Relaxed structures from a DFT study of the etch step (*Si)SiCl3 + HCl(g) → *SiH + SiCl4(g) (HCl breaking the last Si-Si back bond; once the site has reacted with 2 HCl) on Si(111), with one H on each top Si atom

They can include metastable forms and reference structures, such as a clean host or a free molecule. Learned potentials proposed many of the starting structures, and made any amorphous part.

A slab (Cl4H20Si54), relaxed in r2SCAN+rVV10 with the first 27 atoms held:
78
Lattice="11.531 0 0 -5.7655 9.9861 0 0 0 27.5" pbc="T T F"
H 1.922 1.11 6
H 5.765 1.11 6
H 9.609 1.11 6
H 0 4.438 6
H 3.844 4.438 6
H 7.687 4.438 6
H -1.922 7.767 6
H 1.922 7.767 6
H 5.766 7.767 6
Si 1.922 1.11 7.496
Si 5.765 1.11 7.496
Si 9.609 1.11 7.496
Si 0 4.438 7.496
Si 3.844 4.438 7.496
Si 7.687 4.438 7.496
Si -1.922 7.767 7.496
Si 1.922 7.767 7.496
Si 5.766 7.767 7.496
Si 0 0 8.28
Si 3.844 0 8.28
Si 7.687 0 8.28
Si -1.922 3.329 8.28
Si 1.922 3.329 8.28
Si 5.766 3.329 8.28
Si -3.844 6.657 8.28
Si 0 6.657 8.28
Si 3.844 6.657 8.28
Si 9.61 3.318 10.611
Si 3.844 6.644 10.633
Si -3.837 6.674 10.596
Si -0.003 6.672 10.598
Si 1.928 9.975 10.626
Si 5.76 9.976 10.626
Si 3.845 0.066 10.683
Si 1.928 3.328 10.655
Si 5.76 3.329 10.654
Si -1.921 5.551 11.326
Si -0.004 2.209 11.399
Si 7.693 2.209 11.397
Si 1.896 5.555 11.4
Si 5.796 5.557 11.394
Si -3.836 8.88 11.396
Si -0.006 8.878 11.397
Si 3.844 8.857 11.423
Si 3.844 2.296 11.615
Si -1.922 5.531 13.635
Si -0.02 2.174 13.738
Si 7.71 2.173 13.735
Si 1.805 5.51 13.74
Si 5.883 5.504 13.732
Si -3.869 8.776 13.731
Si 0.025 8.779 13.732
Si 3.843 8.808 13.777
Si 3.844 2.054 14.11
H 4.724 4.678 14.138
H 2.965 4.692 14.159
Si 9.61 1.046 14.519
Si -0.098 4.397 14.478
Si 7.786 4.395 14.475
Si -1.921 7.71 14.491
Si 1.929 7.691 14.545
Si 5.757 7.686 14.541
Si 1.811 0.958 14.558
Si 5.878 0.962 14.556
H 1.584 0.872 16.027
H 6.112 0.875 16.024
H 9.609 1.084 16.013
H -0.292 4.462 15.951
H 7.969 4.457 15.951
H -1.921 7.663 15.985
H 1.885 7.719 16.036
H 5.805 7.713 16.032
Si 3.83 3.047 16.314
Cl 2.214 4.136 16.959
Cl 5.435 4.178 16.954
Cl 3.859 1.41 17.567
H 4.15 6.186 17.954
Cl 3.88 7.335 18.46

A slab (Cl4H20Si54), relaxed in r2SCAN+rVV10 with the first 27 atoms held:
78
Lattice="11.531 0 0 -5.7655 9.9861 0 0 0 27.5" pbc="T T F"
H 1.922 1.11 6
H 5.765 1.11 6
H 9.609 1.11 6
H 0 4.438 6
H 3.844 4.438 6
H 7.687 4.438 6
H -1.922 7.767 6
H 1.922 7.767 6
H 5.766 7.767 6
Si 1.922 1.11 7.496
Si 5.765 1.11 7.496
Si 9.609 1.11 7.496
Si 0 4.438 7.496
Si 3.844 4.438 7.496
Si 7.687 4.438 7.496
Si -1.922 7.767 7.496
Si 1.922 7.767 7.496
Si 5.766 7.767 7.496
Si 0 0 8.28
Si 3.844 0 8.28
Si 7.687 0 8.28
Si -1.922 3.329 8.28
Si 1.922 3.329 8.28
Si 5.766 3.329 8.28
Si -3.844 6.657 8.28
Si 0 6.657 8.28
Si 3.844 6.657 8.28
Si 9.609 3.319 10.61
Si 3.845 6.643 10.634
Si -3.838 6.673 10.596
Si -0.004 6.673 10.596
Si 1.927 9.975 10.627
Si 5.762 9.975 10.626
Si 3.845 0.067 10.683
Si 1.931 3.329 10.654
Si 5.758 3.329 10.654
Si -1.92 5.551 11.324
Si -0.002 2.21 11.393
Si 7.691 2.21 11.397
Si 1.894 5.556 11.396
Si 5.796 5.555 11.398
Si -3.835 8.879 11.396
Si -0.006 8.878 11.397
Si 3.845 8.857 11.424
Si 3.845 2.294 11.622
Si -1.917 5.53 13.632
Si -0.01 2.177 13.73
Si 7.699 2.177 13.736
Si 1.81 5.505 13.734
Si 5.885 5.502 13.737
Si -3.867 8.774 13.731
Si 0.027 8.778 13.731
Si 3.845 8.801 13.78
Si 3.843 2.059 14.122
H 2.973 4.685 14.139
H 4.728 4.674 14.149
Si 9.611 1.052 14.489
Si -0.092 4.396 14.477
Si 7.792 4.398 14.478
Si -1.918 7.707 14.49
Si 1.928 7.685 14.545
Si 5.762 7.683 14.546
Si 1.812 0.956 14.559
Si 5.873 0.957 14.563
H 1.564 0.867 16.025
H 6.114 0.864 16.03
H 9.616 1.123 15.99
H -0.281 4.454 15.951
H 7.991 4.464 15.951
H -1.918 7.66 15.984
H 1.884 7.71 16.036
H 5.808 7.71 16.036
Si 3.851 3.058 16.324
Cl 5.491 4.116 16.948
Cl 2.258 4.187 16.947
H 3.861 9.77 17.318
Cl 3.824 1.405 17.558
Cl 3.809 8.884 18.249

A slab (Cl4H20Si54), relaxed in r2SCAN+rVV10 with the first 27 atoms held:
78
Lattice="11.531 0 0 -5.7655 9.9861 0 0 0 27.5" pbc="T T F"
H 1.922 1.11 6
H 5.765 1.11 6
H 9.609 1.11 6
H 0 4.438 6
H 3.844 4.438 6
H 7.687 4.438 6
H -1.922 7.767 6
H 1.922 7.767 6
H 5.766 7.767 6
Si 1.922 1.11 7.496
Si 5.765 1.11 7.496
Si 9.609 1.11 7.496
Si 0 4.438 7.496
Si 3.844 4.438 7.496
Si 7.687 4.438 7.496
Si -1.922 7.767 7.496
Si 1.922 7.767 7.496
Si 5.766 7.767 7.496
Si 0 0 8.28
Si 3.844 0 8.28
Si 7.687 0 8.28
Si -1.922 3.329 8.28
Si 1.922 3.329 8.28
Si 5.766 3.329 8.28
Si -3.844 6.657 8.28
Si 0 6.657 8.28
Si 3.844 6.657 8.28
Si 9.609 3.306 10.627
Si -3.813 6.675 10.587
Si -0.02 6.656 10.599
Si 3.842 6.651 10.628
Si 1.924 9.977 10.625
Si 5.76 9.982 10.626
Si 3.85 0.079 10.671
Si 1.929 3.323 10.661
Si 5.762 3.332 10.655
Si 5.812 5.573 11.347
Si 0.002 2.208 11.435
Si 7.683 2.204 11.425
Si -1.928 5.529 11.377
Si 1.891 5.555 11.385
Si -3.826 8.886 11.359
Si -0.013 8.87 11.365
Si 3.843 8.864 11.419
Si 3.849 2.303 11.633
Si -1.968 5.501 13.71
Si 1.765 5.533 13.717
Si 5.866 5.552 13.667
Si -3.84 8.81 13.677
Si -0.004 8.778 13.686
Si -0.004 2.172 13.792
Si 7.679 2.16 13.777
Si 3.838 8.825 13.771
H 4.653 4.757 13.959
H 2.902 4.675 14.127
Si 3.854 2.138 14.154
Si 9.604 1.055 14.54
Si -0.099 4.402 14.52
Si 7.687 4.386 14.515
Si -1.934 7.708 14.479
Si 1.909 7.717 14.522
Si 5.784 7.734 14.496
Si 5.834 0.935 14.57
Si 1.858 0.961 14.584
H 1.682 0.693 16.035
H 6.038 0.682 16.02
H 9.598 1.062 16.035
H -0.154 4.493 16.007
H 7.7 4.46 16.006
H -1.934 7.716 15.969
H 1.834 7.76 16.012
H 5.876 7.774 15.985
Si 3.821 3.506 16.228
Cl 4.017 5.541 16.513
Cl 2.09 3.098 17.26
Cl 5.337 2.824 17.479
H 4.242 0.814 18.168
Cl -2.051 9.633 18.312

A slab (H20Si53), relaxed in r2SCAN+rVV10 with the first 27 atoms held:
73
Lattice="11.531 0 0 -5.7655 9.9861 0 0 0 27.5" pbc="T T F"
H 1.922 1.11 6
H 5.766 1.11 6
H 9.609 1.11 6
H 0 4.438 6
H 3.844 4.438 6
H 7.687 4.438 6
H -1.922 7.767 6
H 1.922 7.767 6
H 5.766 7.767 6
Si 1.922 1.11 7.496
Si 5.766 1.11 7.496
Si 9.609 1.11 7.496
Si 0 4.438 7.496
Si 3.844 4.438 7.496
Si 7.687 4.438 7.496
Si -1.922 7.767 7.496
Si 1.922 7.767 7.496
Si 5.766 7.767 7.496
Si 0 0 8.28
Si 3.844 0 8.28
Si 7.687 0 8.28
Si -1.922 3.329 8.28
Si 1.922 3.329 8.28
Si 5.766 3.329 8.28
Si -3.844 6.658 8.28
Si 0 6.658 8.28
Si 3.844 6.658 8.28
Si -0.001 0 10.629
Si 3.844 0.004 10.626
Si 7.689 0 10.629
Si -1.922 3.327 10.629
Si 1.921 3.329 10.635
Si 5.768 3.33 10.635
Si -3.844 6.658 10.623
Si 0 6.657 10.623
Si 3.844 6.658 10.635
Si 0 2.218 11.418
Si 3.845 2.222 11.424
Si 7.689 2.218 11.418
Si -1.921 5.547 11.407
Si 1.92 5.549 11.42
Si 5.769 5.55 11.42
Si -3.842 8.877 11.407
Si 0 8.876 11.407
Si 3.844 8.876 11.418
Si 3.846 2.085 13.772
Si 0.001 2.217 13.769
Si 7.688 2.217 13.769
Si -1.923 5.547 13.754
Si 1.808 5.611 13.767
Si 5.88 5.612 13.766
Si -3.842 8.873 13.754
Si 0.001 8.871 13.754
Si 3.844 8.874 13.769
H 3.846 3.419 14.392
H 2.973 4.93 14.356
H 4.712 4.938 14.353
Si 1.901 1.072 14.537
Si 5.79 1.07 14.537
Si 9.61 1.107 14.527
Si -0.039 4.435 14.536
Si 7.726 4.433 14.537
Si -1.921 7.764 14.522
Si 1.906 7.798 14.537
Si 5.784 7.799 14.537
H 1.903 1.06 16.032
H 5.789 1.058 16.032
H 9.61 1.108 16.023
H -0.047 4.443 16.031
H 7.736 4.442 16.032
H -1.921 7.765 16.017
H 1.894 7.804 16.032
H 5.797 7.805 16.033

A slab (H20Si53), relaxed in r2SCAN+rVV10 with the first 27 atoms held:
73
Lattice="11.531 0 0 -5.7655 9.9861 0 0 0 27.5" pbc="T T F"
H 1.922 1.11 6
H 5.765 1.11 6
H 9.609 1.11 6
H 0 4.438 6
H 3.844 4.438 6
H 7.687 4.438 6
H -1.922 7.767 6
H 1.922 7.767 6
H 5.766 7.767 6
Si 1.922 1.11 7.496
Si 5.765 1.11 7.496
Si 9.609 1.11 7.496
Si 0 4.438 7.496
Si 3.844 4.438 7.496
Si 7.687 4.438 7.496
Si -1.922 7.767 7.496
Si 1.922 7.767 7.496
Si 5.766 7.767 7.496
Si 0 0 8.28
Si 3.844 0 8.28
Si 7.687 0 8.28
Si -1.922 3.329 8.28
Si 1.922 3.329 8.28
Si 5.766 3.329 8.28
Si -3.844 6.657 8.28
Si 0 6.657 8.28
Si 3.844 6.657 8.28
Si 3.845 0.031 10.619
Si -1.921 3.341 10.631
Si 1.899 3.351 10.624
Si 5.79 3.352 10.624
Si -3.839 6.691 10.634
Si -0.004 6.691 10.633
Si 3.844 6.652 10.635
Si 1.925 9.983 10.634
Si 5.764 9.983 10.634
Si -0.007 2.217 11.417
Si 7.696 2.217 11.417
Si 3.845 2.274 11.354
Si -1.921 5.568 11.406
Si 1.906 5.559 11.414
Si 5.783 5.559 11.415
Si 3.845 8.868 11.422
Si -3.841 8.907 11.458
Si 0.001 8.906 11.457
H 3.843 0.185 13.065
Si 3.844 1.597 13.593
Si -0.041 2.227 13.769
Si 7.73 2.229 13.769
Si 1.844 5.499 13.759
Si 5.845 5.494 13.76
Si -1.919 5.597 13.752
Si 3.845 8.825 13.773
Si -3.9 8.857 13.837
Si 0.059 8.861 13.837
H 4.737 4.645 14.264
H 2.958 4.657 14.262
Si 9.61 1.063 14.533
Si -0.067 4.44 14.534
Si 7.761 4.441 14.535
Si 1.81 1.097 14.621
Si 5.878 1.1 14.619
Si 1.953 7.69 14.561
Si 5.735 7.686 14.561
Si -1.919 7.799 14.567
H 9.611 1.081 16.029
H -0.064 4.446 16.03
H 7.759 4.447 16.031
H 1.826 1.18 16.111
H 5.86 1.183 16.11
H -1.919 7.72 16.062
H 1.984 7.692 16.056
H 5.707 7.69 16.057
